Relaxed structures: P42/mnm IrO2(101) on Pm-3m CsAu(110)

4 cells of IrO2(101) on 4 of CsAu(110), with [1-1-1] along [1-11]; the film is strained by +3.9% and −1.4% in the plane and −0.9% along its normal. The learned potential PET-MAD placed the film on the substrate, for up to three pairs of terminations. DFT then relaxed up to 6 Å on each side of the interface, with the rest of the substrate held and the rest of the film rigid, and the same atoms of each slab alone.

The interface (32 Au, 32 Cs, 40 Ir and 80 O atoms), relaxed in r2SCAN+rVV10:
184
Lattice="4.2097 5.9535 0 -12.6293 5.9535 0 0 0 48" pbc="T T F"
Cs -4.208 2.978 6.535
Cs 0.002 2.978 6.535
Cs -8.417 8.931 6.535
Cs -4.208 8.931 6.535
Au -10.528 5.955 6.717
Au -6.318 5.955 6.717
Au -2.108 5.955 6.717
Au 2.102 5.955 6.717
Au -6.319 2.979 9.493
Au -2.109 2.978 9.493
Au 2.101 2.978 9.493
Au -6.319 8.932 9.493
Cs -0.001 0.001 9.589
Cs -8.42 5.955 9.589
Cs -4.211 5.955 9.589
Cs -0.001 5.955 9.589
Cs -4.21 2.977 12.511
Cs 0 2.977 12.511
Au -10.524 5.954 12.511
Au -6.315 5.953 12.511
Au -2.105 5.953 12.511
Au 2.105 5.954 12.511
Cs -8.419 8.93 12.511
Cs -4.21 8.93 12.511
Cs 0 0 15.487
Au -6.315 2.977 15.487
Au -2.105 2.977 15.487
Au 2.105 2.977 15.487
Cs -8.419 5.953 15.487
Cs -4.21 5.953 15.487
Cs 0 5.953 15.487
Au -6.315 8.93 15.487
Cs -4.21 2.977 18.464
Cs 0 2.977 18.464
Au -10.524 5.954 18.464
Au -6.315 5.953 18.464
Au -2.105 5.953 18.464
Au 2.105 5.954 18.464
Cs -8.419 8.93 18.464
Cs -4.21 8.93 18.464
Cs 0 0 21.441
Au -6.315 2.977 21.441
Au -2.105 2.977 21.441
Au 2.105 2.977 21.441
Cs -8.419 5.953 21.441
Cs -4.21 5.953 21.441
Cs 0 5.953 21.441
Au -6.315 8.93 21.441
Cs -0.017 2.953 24.116
Au -2.218 5.836 24.329
Au -6.325 5.907 24.448
Au -10.387 5.995 24.38
Au 2.064 5.964 24.384
Cs -8.427 9.055 24.458
Cs -4.301 2.833 24.622
Cs -4.26 8.883 24.595
Cs 0.193 0.808 27.174
Cs -0.236 4.898 27.242
Cs -8.22 6.1 27.482
Cs -4.065 5.875 27.567
Au -6.902 9.679 27.627
Au -2.828 2.449 28.026
Au -1.381 7.971 28.239
Au -9.627 9.807 28.158
O -5.626 8.391 29.637
O -1.042 0.764 29.738
O -4.656 4.081 29.697
O -2.085 5.268 29.682
O 0.64 5.566 29.664
O -10.944 6.983 29.688
O -8.394 8.075 29.733
O -7.365 3.83 29.755
Ir -2.9 3.661 30.396
Ir 2.34 5.085 30.392
Ir -0.802 6.539 30.437
Ir -7.108 9.372 30.403
Ir 0.204 1.985 30.49
Ir -6.087 4.993 30.532
Ir -9.312 6.585 30.537
Ir -3.955 8.142 30.454
O -3.663 1.932 31.174
O -1.152 3.167 31.227
O 1.586 3.381 31.167
O -10.008 4.843 31.172
O -4.699 6.398 31.203
O -2.186 7.668 31.238
O -8.511 10.553 31.189
O -7.507 6.098 31.294
O -2.889 4.523 32.228
O -0.365 5.814 32.249
O 2.374 5.996 32.213
O 0.724 1.325 32.263
O -5.634 4.367 32.334
O -9.183 7.512 32.268
O -6.703 8.778 32.26
O -3.939 8.963 32.255
Ir -1.123 4.121 32.987
Ir -4.256 5.646 32.996
Ir -7.432 7.081 33.016
Ir 0.994 7.117 32.975
Ir -10.597 8.616 32.983
Ir -2.159 8.583 33.005
Ir -5.349 10.074 32.982
Ir -8.49 11.536 32.971
O -4.6 2.259 33.786
O -1.866 2.447 33.755
O 0.648 3.749 33.786
O -10.933 5.219 33.787
O -8.199 5.416 33.769
O -5.657 6.722 33.797
O -2.905 6.917 33.764
O -9.248 9.893 33.761
O -0.061 0.596 34.743
O -6.373 3.573 34.768
O -3.846 4.862 34.787
O -1.109 5.068 34.751
O 1.413 6.349 34.776
O -10.171 7.844 34.785
O -7.421 8.049 34.762
O -4.909 9.327 34.79
Ir -1.448 1.692 35.546
Ir -4.605 3.179 35.545
Ir -7.763 4.669 35.546
Ir 0.657 4.668 35.545
Ir -10.92 6.156 35.545
Ir -2.5 6.157 35.546
Ir -5.658 7.645 35.545
Ir -8.815 9.134 35.546
O -2.849 2.752 36.348
O -0.115 2.994 36.323
O 2.413 4.241 36.348
O -9.163 5.729 36.348
O -6.43 5.971 36.323
O -3.901 7.217 36.348
O -1.168 7.459 36.323
O -7.482 10.436 36.323
O -1.032 0.922 37.338
O -7.346 3.898 37.338
O -4.601 4.09 37.314
O -2.084 5.387 37.338
O 0.661 5.578 37.314
O -10.916 7.066 37.314
O -8.399 8.364 37.338
O -5.653 8.555 37.314
Ir 0.336 2.202 38.123
Ir -2.83 3.73 38.11
Ir -5.979 5.179 38.123
Ir 2.432 5.218 38.11
Ir -9.144 6.706 38.11
Ir -0.717 6.667 38.123
Ir -3.882 8.195 38.11
Ir -7.031 9.644 38.123
O -3.549 2.013 38.843
O 1.713 3.501 38.843
O -9.864 4.989 38.843
O -4.601 6.478 38.843
O -1.045 3.351 38.858
O -7.36 6.328 38.858
O -2.098 7.816 38.858
O -8.412 10.793 38.858
O 0.787 1.456 39.93
O -5.527 4.433 39.93
O -2.779 4.673 39.872
O -0.265 5.921 39.93
O 2.483 6.161 39.872
O -9.094 7.65 39.872
O -6.58 8.898 39.93
O -3.832 9.138 39.872
Ir -0.955 4.148 40.64
Ir -4.149 5.875 40.638
Ir -7.27 7.125 40.64
Ir 1.113 7.364 40.638
Ir -2.008 8.613 40.64
Ir -10.464 8.852 40.638
Ir -5.202 10.34 40.638
Ir -8.322 11.59 40.64
O -4.546 2.337 41.446
O -1.79 2.576 41.382
O 0.716 3.825 41.446
O -10.861 5.314 41.446
O -8.105 5.553 41.382
O -5.599 6.802 41.446
O -2.843 7.041 41.382
O -9.157 10.018 41.382

The strained slab of P42/mnm IrO2(101) alone (40 Ir and 80 O atoms), relaxed in r2SCAN+rVV10:
120
Lattice="4.2097 5.9535 0 -12.6293 5.9535 0 0 0 25.6" pbc="T T F"
O -1.102 0.775 7.022
O -7.416 3.751 7.022
O -4.667 4.011 6.954
O -2.154 5.24 7.023
O 0.595 5.499 6.954
O -10.982 6.988 6.954
O -8.469 8.217 7.023
O -5.719 8.476 6.954
Ir 0.184 1.951 7.732
Ir -3.003 3.662 7.727
Ir -6.131 4.928 7.732
Ir 2.26 5.15 7.728
Ir -0.868 6.416 7.732
Ir -9.318 6.639 7.727
Ir -4.055 8.127 7.728
Ir -7.183 9.393 7.732
O -3.705 1.902 8.431
O 1.556 3.391 8.43
O -10.02 4.879 8.431
O -4.758 6.367 8.43
O -1.187 3.142 8.482
O -7.501 6.118 8.482
O -2.238 7.606 8.482
O -8.553 10.583 8.482
O 0.662 1.348 9.531
O -5.652 4.325 9.531
O -2.903 4.485 9.504
O -0.389 5.814 9.532
O 2.36 5.973 9.505
O -9.217 7.461 9.505
O -6.704 8.79 9.532
O -3.955 8.949 9.505
Ir -1.131 4.091 10.246
Ir -4.296 5.626 10.234
Ir -7.445 7.068 10.247
Ir 0.967 7.114 10.234
Ir -10.611 8.602 10.234
Ir -2.183 8.556 10.247
Ir -5.348 10.091 10.234
Ir -8.498 11.532 10.247
O -4.623 2.246 11.042
O -1.882 2.432 11.014
O 0.639 3.735 11.042
O -10.938 5.223 11.042
O -8.197 5.409 11.014
O -5.676 6.712 11.042
O -2.935 6.897 11.014
O -9.249 9.873 11.014
O -0.07 0.587 12.009
O -6.385 3.564 12.009
O -3.866 4.852 12.036
O -1.123 5.052 12.009
O 1.397 6.34 12.037
O -10.18 7.829 12.036
O -7.437 8.029 12.009
O -4.918 9.317 12.036
Ir -1.461 1.679 12.798
Ir -4.618 3.167 12.798
Ir -7.776 4.656 12.798
Ir 0.644 4.655 12.798
Ir -10.933 6.144 12.798
Ir -2.513 6.144 12.798
Ir -5.67 7.632 12.798
Ir -8.828 9.121 12.798
O -2.862 2.74 13.601
O -0.128 2.982 13.575
O 2.401 4.228 13.601
O -9.176 5.717 13.601
O -6.443 5.958 13.575
O -3.914 7.205 13.601
O -1.181 7.447 13.575
O -7.495 10.423 13.575
O -1.044 0.909 14.59
O -7.359 3.886 14.59
O -4.614 4.077 14.567
O -2.097 5.374 14.59
O 0.648 5.566 14.567
O -10.928 7.054 14.567
O -8.412 8.351 14.59
O -5.666 8.542 14.567
Ir 0.323 2.189 15.376
Ir -2.843 3.717 15.363
Ir -5.992 5.166 15.376
Ir 2.419 5.205 15.363
Ir -9.157 6.694 15.363
Ir -0.73 6.654 15.376
Ir -3.895 8.182 15.363
Ir -7.044 9.631 15.376
O -3.562 2 16.096
O -1.058 3.338 16.11
O 1.7 3.489 16.096
O -9.876 4.977 16.096
O -7.373 6.315 16.11
O -4.614 6.465 16.096
O -2.11 7.803 16.11
O -8.425 10.78 16.11
O -2.792 4.66 17.124
O 2.47 6.149 17.124
O -9.107 7.637 17.124
O -3.845 9.125 17.124
O 0.774 1.444 17.182
O -5.54 4.421 17.182
O -0.278 5.909 17.182
O -6.593 8.886 17.182
Ir -0.968 4.135 17.892
Ir -4.162 5.863 17.891
Ir -7.283 7.112 17.892
Ir 1.1 7.351 17.891
Ir -2.021 8.601 17.892
Ir -10.477 8.839 17.891
Ir -5.215 10.328 17.891
Ir -8.335 11.577 17.892
O -1.803 2.563 18.634
O -8.118 5.54 18.634
O -2.856 7.028 18.634
O -9.17 10.005 18.634
O -4.559 2.324 18.698
O 0.703 3.813 18.698
O -10.874 5.301 18.698
O -5.612 6.79 18.698
